Relaxed structures from a DFT study of RhH adsorbed on Rh(111)

They can include metastable forms and reference structures, such as a clean host or a free molecule. Learned potentials proposed many of the starting structures, and made any amorphous part.

A slab (HRh65), relaxed in rev-vdW-DF2 with the first 32 atoms held:
66
Lattice="10.7803 0 0 -5.3901 9.336 0 0 0 22.5" pbc="T T F"
Rh 0 1.556 6
Rh 2.695 1.556 6
Rh 5.39 1.556 6
Rh 8.085 1.556 6
Rh -1.347 3.89 6
Rh 1.347 3.89 6
Rh 4.043 3.89 6
Rh 6.738 3.89 6
Rh -2.695 6.224 6
Rh 0 6.224 6
Rh 2.695 6.224 6
Rh 5.39 6.224 6
Rh -4.043 8.558 6
Rh -1.348 8.558 6
Rh 1.348 8.558 6
Rh 4.043 8.558 6
Rh 1.347 0.778 8.2
Rh 4.043 0.778 8.2
Rh 6.738 0.778 8.2
Rh 9.433 0.778 8.2
Rh 0 3.112 8.2
Rh 2.695 3.112 8.2
Rh 5.39 3.112 8.2
Rh 8.085 3.112 8.2
Rh -1.347 5.446 8.2
Rh 1.347 5.446 8.2
Rh 4.043 5.446 8.2
Rh 6.738 5.446 8.2
Rh -2.695 7.78 8.2
Rh 0 7.78 8.2
Rh 2.695 7.78 8.2
Rh 5.39 7.78 8.2
Rh 5.38 -0.001 10.366
Rh 8.085 0 10.363
Rh 1.343 2.337 10.363
Rh 4.035 2.338 10.366
Rh 6.734 2.343 10.366
Rh 9.428 2.34 10.372
Rh -2.697 4.682 10.377
Rh -0.005 4.671 10.364
Rh 2.691 4.67 10.363
Rh 5.393 4.674 10.374
Rh -1.361 6.997 10.377
Rh 1.34 7.003 10.371
Rh 4.048 7.004 10.378
Rh 6.732 7.005 10.357
Rh -2.699 9.33 10.374
Rh 5.391 9.33 10.378
Rh -0.013 1.571 12.536
Rh 2.688 1.565 12.533
Rh 5.385 1.559 12.531
Rh 8.076 1.557 12.533
Rh -1.35 3.885 12.536
Rh 1.342 3.894 12.532
Rh 4.032 3.892 12.533
Rh 6.732 3.876 12.535
Rh 0.004 6.229 12.536
Rh 2.675 6.228 12.536
Rh -1.338 8.57 12.535
Rh 1.342 8.566 12.533
Rh -2.682 6.216 12.597
Rh 5.33 6.197 12.555
Rh -4.05 8.624 12.556
Rh 4.03 8.565 12.554
H -2.826 6.304 14.382
Rh 6.505 7.139 14.511

A slab (HRh65), relaxed in rev-vdW-DF2 with the first 32 atoms held:
66
Lattice="10.7803 0 0 -5.3901 9.336 0 0 0 22.5" pbc="T T F"
Rh 0 1.556 6
Rh 2.695 1.556 6
Rh 5.39 1.556 6
Rh 8.085 1.556 6
Rh -1.347 3.89 6
Rh 1.347 3.89 6
Rh 4.043 3.89 6
Rh 6.738 3.89 6
Rh -2.695 6.224 6
Rh 0 6.224 6
Rh 2.695 6.224 6
Rh 5.39 6.224 6
Rh -4.043 8.558 6
Rh -1.348 8.558 6
Rh 1.348 8.558 6
Rh 4.043 8.558 6
Rh 1.347 0.778 8.2
Rh 4.043 0.778 8.2
Rh 6.738 0.778 8.2
Rh 9.433 0.778 8.2
Rh 0 3.112 8.2
Rh 2.695 3.112 8.2
Rh 5.39 3.112 8.2
Rh 8.085 3.112 8.2
Rh -1.347 5.446 8.2
Rh 1.347 5.446 8.2
Rh 4.043 5.446 8.2
Rh 6.738 5.446 8.2
Rh -2.695 7.78 8.2
Rh 0 7.78 8.2
Rh 2.695 7.78 8.2
Rh 5.39 7.78 8.2
Rh 8.081 0.007 10.372
Rh 10.775 0.005 10.368
Rh 1.336 2.331 10.374
Rh 4.037 2.334 10.364
Rh 6.74 2.331 10.373
Rh 9.426 2.334 10.361
Rh -0.009 4.668 10.371
Rh 2.688 4.671 10.364
Rh 5.385 4.671 10.366
Rh 8.084 4.668 10.367
Rh -1.353 7.002 10.365
Rh 1.343 7.006 10.37
Rh 4.038 7.02 10.389
Rh 6.731 7.006 10.369
Rh -2.704 9.334 10.369
Rh -0.002 9.333 10.367
Rh 2.69 1.56 12.531
Rh 5.378 1.558 12.53
Rh 1.342 3.888 12.533
Rh 4.033 3.891 12.529
Rh 6.726 3.89 12.532
Rh -2.699 6.218 12.532
Rh -0.01 6.218 12.535
Rh 2.685 6.216 12.532
Rh 5.386 6.214 12.534
Rh -4.033 8.544 12.541
Rh 1.319 8.546 12.54
Rh -1.355 8.556 12.532
Rh 0.035 1.561 12.559
Rh 8.032 1.565 12.565
Rh -1.358 3.89 12.552
Rh 4.037 8.541 12.607
H 4.03 8.696 14.402
Rh 9.424 1.028 14.534

A slab (HRh65), relaxed in rev-vdW-DF2 with the first 32 atoms held:
66
Lattice="10.7803 0 0 -5.3901 9.336 0 0 0 22.5" pbc="T T F"
Rh 0 1.556 6
Rh 2.695 1.556 6
Rh 5.39 1.556 6
Rh 8.085 1.556 6
Rh -1.347 3.89 6
Rh 1.347 3.89 6
Rh 4.043 3.89 6
Rh 6.738 3.89 6
Rh -2.695 6.224 6
Rh 0 6.224 6
Rh 2.695 6.224 6
Rh 5.39 6.224 6
Rh -4.043 8.558 6
Rh -1.348 8.558 6
Rh 1.348 8.558 6
Rh 4.043 8.558 6
Rh 1.347 0.778 8.2
Rh 4.043 0.778 8.2
Rh 6.738 0.778 8.2
Rh 9.433 0.778 8.2
Rh 0 3.112 8.2
Rh 2.695 3.112 8.2
Rh 5.39 3.112 8.2
Rh 8.085 3.112 8.2
Rh -1.347 5.446 8.2
Rh 1.347 5.446 8.2
Rh 4.043 5.446 8.2
Rh 6.738 5.446 8.2
Rh -2.695 7.78 8.2
Rh 0 7.78 8.2
Rh 2.695 7.78 8.2
Rh 5.39 7.78 8.2
Rh 2.688 0.005 10.368
Rh 5.384 0.009 10.364
Rh 8.081 0.004 10.369
Rh 10.777 0.002 10.363
Rh 1.345 2.337 10.363
Rh 4.044 2.342 10.383
Rh 6.728 2.339 10.372
Rh 9.429 2.337 10.363
Rh -0.004 4.673 10.368
Rh 2.699 4.669 10.376
Rh 5.385 4.67 10.354
Rh 8.074 4.67 10.375
Rh -1.357 7.006 10.367
Rh 1.348 7.005 10.365
Rh 4.041 6.998 10.371
Rh 6.727 6.996 10.381
Rh 8.093 1.546 12.535
Rh -0.004 1.557 12.531
Rh 2.674 1.553 12.535
Rh -1.335 3.898 12.534
Rh 1.327 3.896 12.532
Rh -2.696 6.233 12.548
Rh -0.009 6.237 12.532
Rh 2.675 6.241 12.54
Rh -4.05 8.566 12.535
Rh -1.353 8.565 12.532
Rh 1.333 8.572 12.532
Rh 4.034 8.564 12.532
Rh 5.388 1.554 12.579
Rh 3.975 3.894 12.57
Rh 6.818 3.866 12.552
Rh 5.376 6.268 12.56
H 5.201 3.074 13.796
Rh 5.485 4.699 14.496
